Relaxed crystal structures

Ce4Rh3 (I-43d), relaxed in r2SCAN:
{"group": "I-43d", "cell": {"a": 8.768}, "sites": [["Ce", "16c", 0.0565, 0.0565, 0.0565], ["Rh", "12a", 0.375, 0, 0.25]]}

Ac4Rh3 (I-43d), relaxed in r2SCAN:
{"group": "I-43d", "cell": {"a": 9.321}, "sites": [["Ac", "16c", 0.0535, 0.0535, 0.0535], ["Rh", "12a", 0.375, 0, 0.25]]}

Ac4Pt3 (I-43d), relaxed in r2SCAN:
{"group": "I-43d", "cell": {"a": 9.496}, "sites": [["Ac", "16c", 0.0563, 0.0563, 0.0563], ["Pt", "12a", 0.375, 0, 0.25]]}

Ac4Ir3 (I-43d), relaxed in r2SCAN:
{"group": "I-43d", "cell": {"a": 9.299}, "sites": [["Ac", "16c", 0.0581, 0.0581, 0.0581], ["Ir", "12a", 0.375, 0, 0.25]]}
